Relaxed crystal structures

Ba3Pd2 (R-3), relaxed in r2SCAN:
{"group": "R-3", "cell": {"a": 9.984, "c": 18.635}, "sites": [["Ba", "3a", 0, 0, 0], ["Ba", "6c", 0, 0, 0.2051], ["Ba", "18f", 0.0848, 0.3944, 0.0745], ["Pd", "18f", 0.3075, 0.2396, 0.1034]]}

CsPd3 (R-3), relaxed in r2SCAN:
{"group": "R-3", "cell": {"a": 6.728, "c": 17.227}, "sites": [["Cs", "6c", 0, 0, 0.1593], ["Pd", "18f", 0.4194, 0.1344, -0.0169]]}

Cs2Pt3 (R-3m), relaxed in r2SCAN:
{"group": "R-3m", "cell": {"a": 5.217, "c": 21.782}, "sites": [["Cs", "6c", 0, 0, 0.1041], ["Pt", "9e", 0.5, 0, 0]]}

Cs6Pd3C4 (R-3), relaxed in r2SCAN:
{"group": "R-3", "cell": {"a": 9.917, "c": 13.457}, "sites": [["Cs", "18f", 0.3269, -0.0019, 0.2474], ["Pd", "3a", 0, 0, 0], ["Pd", "6c", 0, 0, 0.3969], ["C", "6c", 0, 0, 0.15], ["C", "6c", 0, 0, 0.2442]]}

Cs12Pd5C10 (R-3), relaxed in r2SCAN:
{"group": "R-3", "cell": {"a": 10.028, "c": 26.422}, "sites": [["Cs", "18f", 0.3423, 0.0144, 0.0417], ["Cs", "18f", 0.3498, 0.0028, 0.2083], ["Pd", "3a", 0, 0, 0], ["Pd", "6c", 0, 0, 0.2001], ["Pd", "6c", 0, 0, 0.3998], ["C", "6c", 0, 0, 0.0759], ["C", "6c", 0, 0, 0.1241], ["C", "6c", 0, 0, 0.2759], ["C", "6c", 0, 0, 0.3241], ["C", "6c", 0, 0, 0.4759]]}

Cs6Pt5 (R-3), relaxed in r2SCAN:
{"group": "R-3", "cell": {"a": 10.183, "c": 12.678}, "sites": [["Cs", "18f", 0.3334, 0.0003, 0.25], ["Pt", "3a", 0, 0, 0], ["Pt", "6c", 0, 0, 0.2002], ["Pt", "6c", 0, 0, 0.4001]]}

Cs9Pd5C5 (R-3), relaxed in r2SCAN:
{"group": "R-3", "cell": {"a": 9.934, "c": 40.541}, "sites": [["Cs", "18f", 0.3274, -0.0052, 0.0282], ["Cs", "18f", 0.3367, 0.0045, 0.1393], ["Cs", "18f", 0.3299, -0.0056, 0.2492], ["Pd", "6c", 0, 0, 0.0656], ["Pd", "6c", 0, 0, 0.1344], ["Pd", "6c", 0, 0, 0.2655], ["Pd", "6c", 0, 0, 0.3344], ["Pd", "6c", 0, 0, 0.4656], ["C", "6c", 0, 0, 0.0157], ["C", "6c", 0, 0, 0.1843], ["C", "6c", 0, 0, 0.2157], ["C", "6c", 0, 0, 0.3843], ["C", "6c", 0, 0, 0.4157]]}

Cs13Pd5C12 (R-3), relaxed in r2SCAN:
{"group": "R-3", "cell": {"a": 9.966, "c": 33.987}, "sites": [["Cs", "18f", 0.3274, -0.012, 0.0408], ["Cs", "18f", 0.3606, 0.002, 0.5561], ["Cs", "3b", 0, 0, 0.5], ["Pd", "3a", 0, 0, 0], ["Pd", "6c", 0, 0, 0.1561], ["Pd", "6c", 0, 0, 0.3113], ["C", "6c", 0, 0, 0.0593], ["C", "6c", 0, 0, 0.0965], ["C", "6c", 0, 0, 0.2149], ["C", "6c", 0, 0, 0.2521], ["C", "6c", 0, 0, 0.3701], ["C", "6c", 0, 0, 0.4072]]}

Ba6Pd5 (R-3), relaxed in r2SCAN:
{"group": "R-3", "cell": {"a": 9.127, "c": 14.163}, "sites": [["Ba", "18f", 0.3359, 0.0037, 0.2497], ["Pd", "3a", 0, 0, 0], ["Pd", "6c", 0, 0, 0.197], ["Pd", "6c", 0, 0, 0.3971]]}

Ba9Pd6O2 (R-3), relaxed in r2SCAN:
{"group": "R-3", "cell": {"a": 10.042, "c": 18.022}, "sites": [["Ba", "3a", 0, 0, 0], ["Ba", "6c", 0, 0, 0.2188], ["Ba", "18f", 0.1087, 0.4138, 0.0679], ["Pd", "18f", 0.3015, 0.2362, 0.1085], ["O", "6c", 0, 0, 0.3624]]}

Ba9Pd6N2 (R-3), relaxed in r2SCAN:
{"group": "R-3", "cell": {"a": 9.992, "c": 18.079}, "sites": [["Ba", "3a", 0, 0, 0], ["Ba", "6c", 0, 0, 0.218], ["Ba", "18f", 0.1043, 0.4178, 0.0662], ["Pd", "18f", 0.2975, 0.235, 0.1091], ["N", "6c", 0, 0, 0.3586]]}

Ra9Pd6O2 (R-3), relaxed in r2SCAN:
{"group": "R-3", "cell": {"a": 10.355, "c": 18.356}, "sites": [["Ra", "3a", 0, 0, 0], ["Ra", "6c", 0, 0, 0.2189], ["Ra", "18f", 0.1095, 0.4111, 0.0684], ["Pd", "18f", 0.3008, 0.232, 0.109], ["O", "6c", 0, 0, 0.3643]]}

Ba9Pd6O2 (R-3), relaxed in PBEsol:
{"group": "R-3", "cell": {"a": 9.865, "c": 17.665}, "sites": [["Ba", "3a", 0, 0, 0], ["Ba", "6c", 0, 0, 0.2183], ["Ba", "18f", 0.106, 0.4128, 0.0681], ["Pd", "18f", 0.3002, 0.2361, 0.1078], ["O", "6c", 0, 0, 0.3627]]}

Ba9Pd6O2 (P-62m), relaxed in r2SCAN:
{"group": "P-62m", "cell": {"a": 7.547, "c": 10.788}, "sites": [["Ba", "3f", 0.2776, 0, 0], ["Ba", "6i", 0.6858, 0, 0.3132], ["Pd", "4h", "1/3", "2/3", 0.1368], ["Pd", "2d", "1/3", "2/3", 0.5], ["O", "2e", 0, 0, 0.1718]]}

Ba9Pd6O2 (R3), relaxed in r2SCAN:
{"group": "R3", "cell": {"a": 9.826, "c": 18.505}, "sites": [["Ba", "3a", 0, 0, 0], ["Ba", "3a", 0, 0, 0.2092], ["Ba", "3a", 0, 0, 0.7921], ["Ba", "9b", 0.1188, 0.4312, 0.07], ["Ba", "9b", 0.8926, 0.577, 0.9135], ["Pd", "9b", 0.3141, 0.241, 0.0995], ["Pd", "9b", 0.7039, 0.7685, 0.8879], ["O", "3a", 0, 0, 0.3403], ["O", "3a", 0, 0, 0.5142]]}
